Relaxed structures: F-43m InAs(110) on F-43m CuI(110)

1 cell of InAs(110) on 1 of CuI(110), with [1-10] along [1-10]; the film is strained by −1.7% and −1.7% in the plane and +1.4% along its normal. The learned potential PET-MAD placed the film on the substrate, for up to three pairs of terminations. DFT then relaxed up to 6 Å on each side of the interface, with the rest of the substrate held and the rest of the film rigid, and the same atoms of each slab alone.

The interface (11 As, 9 Cu, 9 I and 11 In atoms), relaxed in r2SCAN+rVV10:
40
Lattice="4.2321 0 0 0 5.9851 0 0 0 56" pbc="T T F"
I 2.1 1.431 7.331
Cu 4.214 0.667 8.523
Cu 2.138 2.717 9.514
I 0.013 4.346 9.646
Cu 0.006 5.941 11.647
I 2.12 1.448 11.769
Cu 2.116 2.993 13.843
I 0 4.489 13.843
Cu 0 0 15.959
I 2.116 1.496 15.959
Cu 2.116 2.993 18.075
I 0 4.489 18.075
I 2.113 1.49 20.183
Cu 4.23 5.981 20.191
Cu 2.104 3 22.29
I 4.221 4.487 22.304
I 2.101 1.428 24.353
Cu 4.218 5.858 24.552
As 4.215 4.538 26.453
In 2.099 3.101 26.841
In 4.213 5.861 28.719
As 2.097 1.407 28.814
As 4.21 4.434 30.942
In 2.094 2.903 30.976
As 2.093 1.425 33.137
In 4.21 5.881 33.137
In 2.094 2.888 35.32
As 4.209 4.418 35.32
As 2.093 1.425 37.503
In 4.21 5.881 37.504
In 2.094 2.888 39.687
As 4.209 4.418 39.687
As 2.093 1.425 41.87
In 4.21 5.881 41.87
In 2.095 2.913 44.016
As 4.211 4.45 44.077
As 2.095 1.42 46.195
In 4.212 5.871 46.321
In 2.093 3.337 47.938
As 4.209 4.644 48.681

The strained slab of F-43m InAs(110) alone (11 As and 11 In atoms), relaxed in r2SCAN+rVV10:
22
Lattice="4.2321 0 0 0 5.9851 0 0 0 35.84" pbc="T T F"
As 4.205 4.648 6.744
In 2.087 3.339 7.484
In 4.211 5.879 9.099
As 2.095 1.427 9.232
As 4.207 4.461 11.346
In 2.09 2.923 11.406
As 2.087 1.437 13.551
In 4.204 5.893 13.551
In 2.088 2.9 15.735
As 4.204 4.43 15.734
As 2.087 1.437 17.918
In 4.204 5.893 17.918
In 2.088 2.9 20.101
As 4.204 4.43 20.101
As 2.087 1.437 22.284
In 4.204 5.893 22.285
In 2.09 2.925 24.43
As 4.205 4.462 24.491
As 2.089 1.432 26.61
In 4.206 5.883 26.735
In 2.087 3.349 28.353
As 4.203 4.655 29.096
